Relaxed structures: I4/mmm PbF4(001) on Pbam PbZrO3(001)

4 cells of PbF4(001) on 1 of PbZrO3(001), with [110] along [100]; the film is strained by −2.5% and −2.9% in the plane and +0.4% along its normal. The learned potential PET-MAD placed the film on the substrate, for up to three pairs of terminations. DFT then relaxed up to 6 Å on each side of the interface, with the rest of the substrate held and the rest of the film rigid, and the same atoms of each slab alone.

The interface (80 F, 72 O, 44 Pb and 24 Zr atoms), relaxed in r2SCAN+rVV10:
220
Lattice="5.8805 0 0 0 11.8044 0 0 0 57.6" pbc="T T F"
Pb 0.816 1.592 6.567
Pb 3.758 4.315 6.566
Pb 1.85 7.668 6.909
O 4.185 7.847 6.871
O 1.24 9.854 6.87
Pb 4.792 10.034 6.903
O 4.606 2.264 7.033
O 1.671 3.641 7.033
O 0.28 0.316 8.46
O 3.228 5.578 8.465
O 0.258 6.092 8.702
O 3.192 11.617 8.698
Zr 4.489 7.271 8.836
Zr 1.544 10.436 8.835
Zr 4.364 1.495 8.97
Zr 1.427 4.406 8.97
O 2.529 8.52 8.976
O 5.467 9.186 8.975
O 2.973 2.888 9.477
O 0.034 3.013 9.475
O 4.12 7.146 10.9
O 1.182 10.557 10.899
O 4.71 1.018 10.979
Pb 1.242 1.542 10.957
Pb 4.179 4.365 10.958
O 1.774 4.884 10.98
Pb 1.685 7.46 10.968
Pb 4.629 10.252 10.97
O 0.182 2.816 12.741
O 3.122 3.086 12.741
O 2.759 8.718 12.741
O 5.699 8.989 12.741
Zr 4.36 1.469 13.007
Zr 1.42 4.433 13.007
Zr 4.46 7.371 13.007
Zr 1.52 10.335 13.007
O 2.94 0 13.187
O 0 5.902 13.187
O 0 0 13.394
O 2.94 5.902 13.394
Pb 1.189 1.45 15.052
O 4.562 1.858 15.052
O 1.622 4.045 15.052
Pb 4.129 4.452 15.052
Pb 1.752 7.352 15.052
O 4.259 7.76 15.052
O 1.319 9.947 15.052
Pb 4.692 10.354 15.052
O 0 0 16.71
O 2.94 5.902 16.71
O 2.94 0 16.917
O 0 5.902 16.917
Zr 4.36 1.469 17.097
Zr 1.42 4.433 17.097
Zr 4.46 7.371 17.097
Zr 1.52 10.335 17.097
O 0.182 2.816 17.362
O 3.122 3.086 17.362
O 2.759 8.718 17.362
O 5.699 8.989 17.362
O 4.705 1.11 19.148
Pb 1.231 1.52 19.148
Pb 4.172 4.382 19.148
O 1.764 4.792 19.148
O 4.116 7.013 19.148
Pb 1.709 7.422 19.148
Pb 4.649 10.284 19.148
O 1.176 10.694 19.148
O 0.182 2.816 20.934
O 3.122 3.086 20.934
O 2.759 8.718 20.934
O 5.699 8.989 20.934
Zr 4.36 1.469 21.2
Zr 1.42 4.433 21.2
Zr 4.46 7.371 21.2
Zr 1.52 10.335 21.2
O 2.94 0 21.38
O 0 5.902 21.38
O 0 0 21.587
O 2.94 5.902 21.587
Pb 1.189 1.45 23.245
O 4.562 1.858 23.245
O 1.622 4.045 23.245
Pb 4.129 4.452 23.245
Pb 1.752 7.352 23.245
O 4.259 7.76 23.245
O 1.319 9.947 23.245
Pb 4.692 10.354 23.245
O 0 0 24.903
O 2.94 5.902 24.903
O 5.877 5.91 25.027
O 2.937 11.796 25.026
Zr 4.36 1.452 25.303
Zr 1.422 4.45 25.303
Zr 4.45 7.374 25.315
Zr 1.506 10.333 25.315
O 0.203 2.803 25.56
O 3.143 3.099 25.557
O 2.701 8.672 25.566
O 5.643 9.033 25.564
O 4.638 1.092 27.317
O 1.697 4.814 27.317
O 4.184 6.995 27.322
O 1.247 10.712 27.322
Pb 1.265 1.544 27.461
Pb 4.213 4.356 27.458
Pb 1.729 7.428 27.555
Pb 4.661 10.283 27.561
O 0.017 8.812 28.944
O 2.957 8.894 28.944
O 0.089 2.886 28.971
O 3.03 3.019 28.974
O 2.873 0.079 29.335
O 5.806 5.817 29.336
Zr 4.391 1.42 29.392
Zr 1.454 4.489 29.391
Zr 4.443 7.284 29.399
Zr 1.501 10.422 29.399
O 2.839 6.014 29.474
O 5.784 11.698 29.465
F 4.436 1.744 31.446
F 1.489 4.165 31.445
F 4.458 7.65 31.447
F 1.52 10.05 31.448
F 2.731 0.188 33.039
F 5.68 5.717 33.003
F 2.747 6.087 33.006
F 5.683 11.614 33.016
F 0.353 2.616 33.313
F 3.297 3.297 33.315
F 0.364 8.502 33.32
F 3.295 9.197 33.308
Pb 4.369 1.47 33.632
Pb 1.424 4.435 33.626
Pb 4.366 7.375 33.628
Pb 1.418 10.328 33.63
F 2.554 1.601 35.262
F 5.483 4.29 35.268
F 2.547 7.519 35.267
F 5.483 10.203 35.27
F 5.242 1.233 35.467
F 2.326 4.655 35.451
F 5.25 7.134 35.458
F 2.317 10.566 35.451
F 0.948 0.005 37.311
F 3.875 0.003 37.314
Pb 2.413 1.486 37.313
F 0.935 2.955 37.314
F 3.888 2.956 37.311
Pb 5.353 4.437 37.313
F 0.948 5.907 37.311
F 3.875 5.906 37.314
Pb 2.413 7.388 37.313
F 0.935 8.857 37.314
F 3.888 8.858 37.311
Pb 5.353 10.339 37.313
F 5.351 1.484 39.183
F 2.411 4.435 39.183
F 5.351 7.387 39.183
F 2.411 10.338 39.183
F 2.412 1.483 39.303
F 5.352 4.434 39.303
F 2.412 7.385 39.303
F 5.352 10.336 39.303
F 0.935 0.003 41.173
F 3.888 0.005 41.17
Pb 5.353 1.486 41.173
F 0.948 2.956 41.17
F 3.875 2.955 41.173
Pb 2.413 4.437 41.173
F 0.935 5.906 41.173
F 3.888 5.907 41.17
Pb 5.353 7.388 41.173
F 0.948 8.858 41.17
F 3.875 8.857 41.173
Pb 2.413 10.339 41.173
F 2.411 1.484 43.042
F 5.351 4.435 43.042
F 2.411 7.387 43.042
F 5.351 10.338 43.042
F 5.352 1.483 43.162
F 2.412 4.434 43.162
F 5.352 7.385 43.162
F 2.412 10.336 43.162
F 0.948 0.005 45.03
F 3.875 0.003 45.033
Pb 2.413 1.486 45.032
F 0.935 2.955 45.033
F 3.888 2.956 45.03
Pb 5.353 4.437 45.032
F 0.948 5.907 45.03
F 3.875 5.906 45.033
Pb 2.413 7.388 45.032
F 0.935 8.857 45.033
F 3.888 8.858 45.03
Pb 5.353 10.339 45.032
F 2.414 1.481 47.016
F 5.352 1.488 47.031
F 2.412 4.439 47.031
F 5.355 4.432 47.016
F 2.414 7.383 47.016
F 5.352 7.39 47.031
F 2.412 10.341 47.031
F 5.355 10.334 47.016
Pb 5.354 1.484 49.007
Pb 2.414 4.435 49.007
Pb 5.354 7.386 49.007
Pb 2.414 10.337 49.007
F 0.94 0.004 49.069
F 3.892 0 49.072
F 0.952 2.951 49.072
F 3.88 2.955 49.069
F 0.94 5.906 49.069
F 3.892 5.902 49.072
F 0.952 8.853 49.072
F 3.88 8.857 49.069
F 5.347 1.484 50.968
F 2.407 4.435 50.968
F 5.347 7.386 50.968
F 2.407 10.337 50.968

The strained slab of I4/mmm PbF4(001) alone (80 F and 20 Pb atoms), relaxed in r2SCAN+rVV10:
100
Lattice="5.8805 0 0 0 11.8044 0 0 0 33.6" pbc="T T F"
F 5.348 1.477 6.972
F 2.395 4.41 6.974
F 5.349 7.38 6.975
F 2.393 10.311 6.973
F 1.293 0.349 8.867
Pb 5.345 1.467 8.928
F 3.518 2.587 8.873
F 0.577 3.298 8.885
Pb 2.405 4.418 8.93
F 4.231 5.538 8.859
F 1.291 6.25 8.872
Pb 5.345 7.369 8.931
F 3.517 8.489 8.873
F 0.578 9.2 8.886
Pb 2.405 10.321 8.929
F 4.234 11.438 8.854
F 5.331 1.464 10.901
F 2.408 4.435 10.903
F 5.334 7.367 10.904
F 2.407 10.338 10.902
F 2.389 1.489 11.069
F 5.335 4.433 11.069
F 2.387 7.391 11.069
F 5.336 10.333 11.069
F 0.924 0.006 13.041
F 3.852 0.005 13.044
Pb 2.389 1.488 13.043
F 0.912 2.956 13.044
F 3.865 2.957 13.041
Pb 5.33 4.439 13.043
F 0.924 5.909 13.041
F 3.852 5.907 13.044
Pb 2.389 7.39 13.043
F 0.912 8.858 13.044
F 3.865 8.86 13.041
Pb 5.33 10.341 13.043
F 5.328 1.486 14.913
F 2.387 4.437 14.913
F 5.328 7.388 14.913
F 2.387 10.339 14.913
F 2.389 1.484 15.033
F 5.329 4.435 15.033
F 2.389 7.386 15.033
F 5.329 10.338 15.033
F 0.912 0.005 16.904
F 3.865 0.006 16.901
Pb 5.33 1.488 16.903
F 0.924 2.957 16.901
F 3.852 2.956 16.904
Pb 2.389 4.439 16.903
F 0.912 5.907 16.904
F 3.865 5.909 16.901
Pb 5.33 7.39 16.903
F 0.924 8.86 16.901
F 3.852 8.858 16.904
Pb 2.389 10.341 16.903
F 2.387 1.486 18.773
F 5.328 4.437 18.773
F 2.387 7.388 18.773
F 5.328 10.339 18.773
F 5.329 1.484 18.893
F 2.389 4.435 18.893
F 5.329 7.386 18.893
F 2.389 10.338 18.893
F 0.924 0.006 20.76
F 3.852 0.005 20.764
Pb 2.389 1.488 20.763
F 0.912 2.956 20.764
F 3.865 2.957 20.76
Pb 5.33 4.439 20.763
F 0.924 5.909 20.76
F 3.852 5.907 20.764
Pb 2.389 7.39 20.763
F 0.912 8.858 20.764
F 3.865 8.86 20.76
Pb 5.33 10.341 20.763
F 2.391 1.482 22.747
F 5.332 4.434 22.747
F 2.391 7.385 22.747
F 5.332 10.336 22.747
F 5.329 1.489 22.761
F 2.389 4.44 22.761
F 5.329 7.392 22.761
F 2.389 10.343 22.761
Pb 5.331 1.486 24.737
Pb 2.391 4.437 24.737
Pb 5.331 7.388 24.737
Pb 2.391 10.339 24.737
F 0.917 0.006 24.8
F 3.869 0.001 24.802
F 0.928 2.952 24.802
F 3.857 2.957 24.8
F 0.917 5.908 24.8
F 3.869 5.903 24.802
F 0.928 8.854 24.802
F 3.857 8.859 24.8
F 5.324 1.486 26.698
F 2.384 4.437 26.698
F 5.324 7.388 26.698
F 2.384 10.339 26.698

The interface (80 F, 72 O, 44 Pb and 24 Zr atoms), relaxed in r2SCAN+rVV10:
220
Lattice="5.8805 0 0 0 11.8044 0 0 0 57.6" pbc="T T F"
Pb 1.123 1.361 6.68
Pb 4.069 4.543 6.688
Pb 1.805 7.257 6.696
Pb 4.75 10.448 6.695
O 4.814 0.945 6.819
O 1.878 4.953 6.819
O 3.997 6.843 6.821
O 1.06 10.867 6.82
O 0.334 2.697 8.5
O 3.272 3.201 8.499
O 2.614 8.608 8.5
O 5.556 9.095 8.495
Zr 4.384 1.483 8.785
Zr 1.443 4.419 8.786
Zr 4.435 7.383 8.785
Zr 1.496 10.324 8.785
O 5.875 5.896 8.853
O 2.944 11.802 8.856
O 2.935 5.903 9.323
O 5.878 11.8 9.325
O 4.551 1.85 10.848
O 1.608 4.05 10.848
O 4.275 7.749 10.847
O 1.337 9.956 10.848
Pb 1.174 1.439 10.86
Pb 4.113 4.468 10.861
Pb 1.763 7.347 10.862
Pb 4.701 10.369 10.862
O 0 0 12.512
O 2.94 5.902 12.512
O 2.94 0 12.719
O 0 5.902 12.719
Zr 4.36 1.469 12.899
Zr 1.42 4.433 12.899
Zr 4.46 7.371 12.899
Zr 1.52 10.335 12.899
O 0.182 2.816 13.165
O 3.122 3.086 13.165
O 2.759 8.718 13.165
O 5.699 8.989 13.165
O 4.705 1.11 14.951
Pb 1.231 1.52 14.951
Pb 4.172 4.382 14.951
O 1.764 4.792 14.951
O 4.116 7.013 14.951
Pb 1.709 7.422 14.951
Pb 4.649 10.284 14.951
O 1.176 10.694 14.951
O 0.182 2.816 16.737
O 3.122 3.086 16.737
O 2.759 8.718 16.737
O 5.699 8.989 16.737
Zr 4.36 1.469 17.002
Zr 1.42 4.433 17.002
Zr 4.46 7.371 17.002
Zr 1.52 10.335 17.002
O 2.94 0 17.182
O 0 5.902 17.182
O 0 0 17.389
O 2.94 5.902 17.389
Pb 1.189 1.45 19.047
O 4.562 1.858 19.047
O 1.622 4.045 19.047
Pb 4.129 4.452 19.047
Pb 1.752 7.352 19.047
O 4.259 7.76 19.047
O 1.319 9.947 19.047
Pb 4.692 10.354 19.047
O 0 0 20.705
O 2.94 5.902 20.705
O 2.94 0 20.912
O 0 5.902 20.912
Zr 4.36 1.469 21.092
Zr 1.42 4.433 21.092
Zr 4.46 7.371 21.092
Zr 1.52 10.335 21.092
O 0.182 2.816 21.358
O 3.122 3.086 21.358
O 2.759 8.718 21.358
O 5.699 8.989 21.358
O 4.705 1.11 23.144
Pb 1.231 1.52 23.144
Pb 4.172 4.382 23.144
O 1.764 4.792 23.144
O 4.116 7.013 23.144
Pb 1.709 7.422 23.144
Pb 4.649 10.284 23.144
O 1.176 10.694 23.144
O 0.17 2.821 24.838
O 3.11 3.081 24.837
O 2.796 8.762 24.822
O 5.737 8.944 24.821
Zr 4.366 1.47 25.213
Zr 1.425 4.432 25.213
Zr 4.446 7.373 25.211
Zr 1.505 10.333 25.211
O 2.903 0.03 25.305
O 5.845 5.873 25.305
O 2.903 5.933 25.578
O 5.841 11.773 25.578
O 4.496 1.848 27.221
O 1.557 4.056 27.221
O 4.313 7.755 27.22
O 1.371 9.954 27.22
Pb 1.234 1.44 27.438
Pb 4.171 4.463 27.438
Pb 1.711 7.339 27.436
Pb 4.654 10.368 27.436
O 2.93 0.008 28.909
O 2.931 5.908 28.855
O 5.87 5.895 28.909
O 5.87 11.799 28.855
Zr 4.347 1.54 29.289
O 0.138 2.804 29.288
O 3.077 3.099 29.287
Zr 1.406 4.363 29.289
Zr 4.473 7.443 29.291
O 2.811 8.722 29.289
O 5.752 8.986 29.289
Zr 1.533 10.265 29.291
F 4.382 1.233 31.358
F 1.445 4.677 31.357
F 4.396 7.132 31.357
F 1.457 10.583 31.356
F 2.688 2.769 32.935
F 5.629 3.145 32.937
F 2.694 8.677 32.937
F 5.633 9.043 32.937
F 0.3 0.349 33.208
F 3.24 5.569 33.212
F 0.303 6.248 33.21
F 3.242 11.472 33.214
Pb 4.312 1.484 33.531
Pb 1.373 4.43 33.531
Pb 4.312 7.386 33.531
Pb 1.371 10.335 33.53
F 2.491 1.352 35.172
F 5.429 4.571 35.171
F 2.487 7.255 35.172
F 5.426 10.473 35.172
F 5.207 1.702 35.355
F 2.265 4.206 35.356
F 5.205 7.602 35.357
F 2.262 10.114 35.356
F 0.902 0.012 37.217
F 3.83 0.01 37.221
Pb 2.367 1.493 37.22
F 0.889 2.962 37.221
F 3.842 2.963 37.217
Pb 5.307 4.444 37.22
F 0.902 5.914 37.217
F 3.83 5.913 37.221
Pb 2.367 7.395 37.22
F 0.889 8.864 37.221
F 3.842 8.865 37.217
Pb 5.307 10.346 37.22
F 5.305 1.491 39.09
F 2.365 4.442 39.09
F 5.305 7.394 39.09
F 2.365 10.345 39.09
F 2.366 1.49 39.21
F 5.306 4.441 39.21
F 2.366 7.392 39.21
F 5.306 10.343 39.21
F 0.889 0.01 41.08
F 3.842 0.012 41.077
Pb 5.307 1.493 41.08
F 0.902 2.963 41.077
F 3.83 2.962 41.08
Pb 2.367 4.444 41.08
F 0.889 5.913 41.08
F 3.842 5.914 41.077
Pb 5.307 7.395 41.08
F 0.902 8.865 41.077
F 3.83 8.864 41.08
Pb 2.367 10.346 41.08
F 2.365 1.491 42.949
F 5.305 4.442 42.949
F 2.365 7.394 42.949
F 5.305 10.345 42.949
F 5.306 1.49 43.069
F 2.366 4.441 43.069
F 5.306 7.392 43.069
F 2.366 10.343 43.069
F 0.902 0.012 44.937
F 3.83 0.01 44.94
Pb 2.367 1.493 44.939
F 0.889 2.962 44.94
F 3.842 2.963 44.937
Pb 5.307 4.444 44.939
F 0.902 5.914 44.937
F 3.83 5.913 44.94
Pb 2.367 7.395 44.939
F 0.889 8.864 44.94
F 3.842 8.865 44.937
Pb 5.307 10.346 44.939
F 2.369 1.488 46.923
F 5.307 1.495 46.938
F 2.366 4.446 46.938
F 5.309 4.439 46.923
F 2.369 7.39 46.923
F 5.307 7.397 46.938
F 2.366 10.348 46.938
F 5.309 10.341 46.923
Pb 5.309 1.491 48.913
Pb 2.369 4.442 48.913
Pb 5.309 7.393 48.913
Pb 2.369 10.344 48.913
F 0.894 0.011 48.976
F 3.846 0.007 48.978
F 0.906 2.958 48.978
F 3.835 2.962 48.976
F 0.894 5.913 48.976
F 3.846 5.909 48.978
F 0.906 8.86 48.978
F 3.835 8.864 48.976
F 5.302 1.491 50.874
F 2.361 4.442 50.874
F 5.302 7.393 50.874
F 2.361 10.344 50.874

The interface (80 F, 72 O, 44 Pb and 24 Zr atoms), relaxed in r2SCAN+rVV10:
220
Lattice="5.8805 0 0 0 11.8044 0 0 0 57.6" pbc="T T F"
O 0.055 2.835 6.635
O 2.994 3.064 6.637
O 2.888 8.742 6.633
O 5.832 8.959 6.623
O 2.938 0.002 6.91
Zr 4.312 1.585 6.937
Zr 1.372 4.317 6.939
O 5.872 5.895 6.915
Zr 4.505 7.492 6.937
Zr 1.564 10.216 6.94
O 2.937 5.903 7.22
O 0.001 11.802 7.22
Pb 1.255 1.322 8.735
Pb 4.201 4.589 8.732
Pb 1.68 7.224 8.744
Pb 4.617 10.495 8.751
O 4.401 1.775 8.877
O 1.453 4.12 8.878
O 4.426 7.681 8.878
O 1.484 10.019 8.879
O 0.002 0 10.474
O 2.937 5.905 10.471
O 5.878 5.901 10.813
O 2.945 11.802 10.81
Zr 4.368 1.481 10.954
Zr 1.427 4.426 10.952
Zr 4.452 7.381 10.953
Zr 1.513 10.328 10.953
O 0.182 2.816 11.21
O 3.122 3.086 11.21
O 2.759 8.718 11.21
O 5.699 8.989 11.21
O 4.705 1.11 12.996
Pb 1.231 1.52 12.996
Pb 4.172 4.382 12.996
O 1.764 4.792 12.996
O 4.116 7.013 12.996
Pb 1.709 7.422 12.996
Pb 4.649 10.284 12.996
O 1.176 10.694 12.996
O 0.182 2.816 14.782
O 3.122 3.086 14.782
O 2.759 8.718 14.782
O 5.699 8.989 14.782
Zr 4.36 1.469 15.047
Zr 1.42 4.433 15.047
Zr 4.46 7.371 15.047
Zr 1.52 10.335 15.047
O 2.94 0 15.228
O 0 5.902 15.228
O 0 0 15.435
O 2.94 5.902 15.435
Pb 1.189 1.45 17.092
O 4.562 1.858 17.092
O 1.622 4.045 17.092
Pb 4.129 4.452 17.092
Pb 1.752 7.352 17.092
O 4.259 7.76 17.092
O 1.319 9.947 17.092
Pb 4.692 10.354 17.092
O 0 0 18.75
O 2.94 5.902 18.75
O 2.94 0 18.957
O 0 5.902 18.957
Zr 4.36 1.469 19.138
Zr 1.42 4.433 19.138
Zr 4.46 7.371 19.138
Zr 1.52 10.335 19.138
O 0.182 2.816 19.403
O 3.122 3.086 19.403
O 2.759 8.718 19.403
O 5.699 8.989 19.403
O 4.705 1.11 21.189
Pb 1.231 1.52 21.189
Pb 4.172 4.382 21.189
O 1.764 4.792 21.189
O 4.116 7.013 21.189
Pb 1.709 7.422 21.189
Pb 4.649 10.284 21.189
O 1.176 10.694 21.189
O 0.182 2.816 22.975
O 3.122 3.086 22.975
O 2.759 8.718 22.975
O 5.699 8.989 22.975
Zr 4.36 1.469 23.24
Zr 1.42 4.433 23.24
Zr 4.46 7.371 23.24
Zr 1.52 10.335 23.24
O 2.94 0 23.421
O 0 5.902 23.421
O 0 0 23.628
O 2.94 5.902 23.628
Pb 1.172 1.468 25.323
O 4.592 1.91 25.265
O 1.626 4.025 25.283
Pb 4.1 4.443 25.343
Pb 1.764 7.35 25.334
O 4.236 7.792 25.283
O 1.298 9.901 25.263
Pb 4.714 10.332 25.339
O 2.941 5.898 26.798
O 0.004 11.802 26.755
O 2.973 11.769 27.035
O 5.864 5.888 27.163
Zr 4.367 1.479 27.349
Zr 1.524 10.321 27.341
Zr 1.424 4.403 27.392
Zr 4.443 7.387 27.389
O 0.302 2.69 27.616
O 3.241 3.179 27.564
O 2.613 8.596 27.602
O 5.567 9.103 27.573
O 1.125 10.938 29.225
O 4.716 0.877 29.254
O 1.875 4.997 29.276
O 4.017 6.84 29.302
Pb 4.059 4.535 29.57
Pb 1.836 7.295 29.598
Pb 4.809 10.424 29.606
Pb 1.006 1.358 29.69
F 2.884 8.993 31.448
F 2.978 3.191 31.483
F 5.784 5.682 31.483
F 5.872 11.654 31.55
F 4.181 1.284 33.023
F 1.233 1.679 32.995
F 4.152 7.164 33.012
F 1.219 7.574 32.954
F 4.776 9.957 33.216
F 4.795 4.031 33.316
F 1.865 4.843 33.281
F 1.839 10.721 33.291
Pb 2.854 2.975 33.533
Pb 5.8 5.884 33.505
Pb 2.855 8.873 33.502
Pb 5.797 11.797 33.622
F 1.04 3.125 35.172
F 3.956 5.75 35.183
F 1.011 9.013 35.166
F 4.061 11.633 35.166
F 3.677 2.696 35.347
F 0.712 6.138 35.322
F 3.674 8.657 35.328
F 0.84 0.248 35.399
Pb 3.863 0.014 37.236
F 2.386 1.482 37.237
F 5.338 1.483 37.234
Pb 0.923 2.965 37.236
F 2.398 4.434 37.234
F 5.326 4.433 37.237
Pb 3.863 5.916 37.236
F 2.386 7.384 37.237
F 5.338 7.386 37.234
Pb 0.923 8.867 37.236
F 2.398 10.337 37.234
F 5.326 10.335 37.237
F 0.921 0.012 39.106
F 3.861 2.963 39.106
F 0.921 5.914 39.106
F 3.861 8.865 39.106
F 3.862 0.01 39.226
F 0.922 2.961 39.226
F 3.862 5.912 39.226
F 0.922 8.863 39.226
Pb 0.923 0.014 41.096
F 2.398 1.483 41.093
F 5.326 1.482 41.097
Pb 3.863 2.965 41.096
F 2.386 4.433 41.097
F 5.338 4.434 41.093
Pb 0.923 5.916 41.096
F 2.398 7.386 41.093
F 5.326 7.384 41.097
Pb 3.863 8.867 41.096
F 2.386 10.335 41.097
F 5.338 10.337 41.093
F 3.861 0.012 42.965
F 0.921 2.963 42.965
F 3.861 5.914 42.965
F 0.921 8.865 42.965
F 0.922 0.01 43.086
F 3.862 2.961 43.086
F 0.922 5.912 43.086
F 3.862 8.863 43.086
Pb 3.863 0.014 44.956
F 2.386 1.482 44.956
F 5.338 1.483 44.953
Pb 0.923 2.965 44.956
F 2.398 4.434 44.953
F 5.326 4.433 44.956
Pb 3.863 5.916 44.956
F 2.386 7.384 44.956
F 5.338 7.386 44.953
Pb 0.923 8.867 44.956
F 2.398 10.337 44.953
F 5.326 10.335 44.956
F 3.865 0.008 46.94
F 0.925 2.959 46.94
F 3.865 5.911 46.94
F 0.925 8.862 46.94
F 0.922 0.015 46.954
F 3.862 2.966 46.954
F 0.922 5.918 46.954
F 3.862 8.868 46.954
Pb 0.924 0.012 48.93
Pb 3.865 2.963 48.93
Pb 0.924 5.914 48.93
Pb 3.865 8.865 48.93
F 2.402 1.478 48.995
F 5.331 1.483 48.992
F 2.39 4.434 48.992
F 5.342 4.429 48.995
F 2.402 7.38 48.995
F 5.331 7.385 48.992
F 2.39 10.336 48.992
F 5.342 10.332 48.995
F 0.917 0.012 50.891
F 3.858 2.963 50.891
F 0.917 5.914 50.891
F 3.858 8.865 50.891
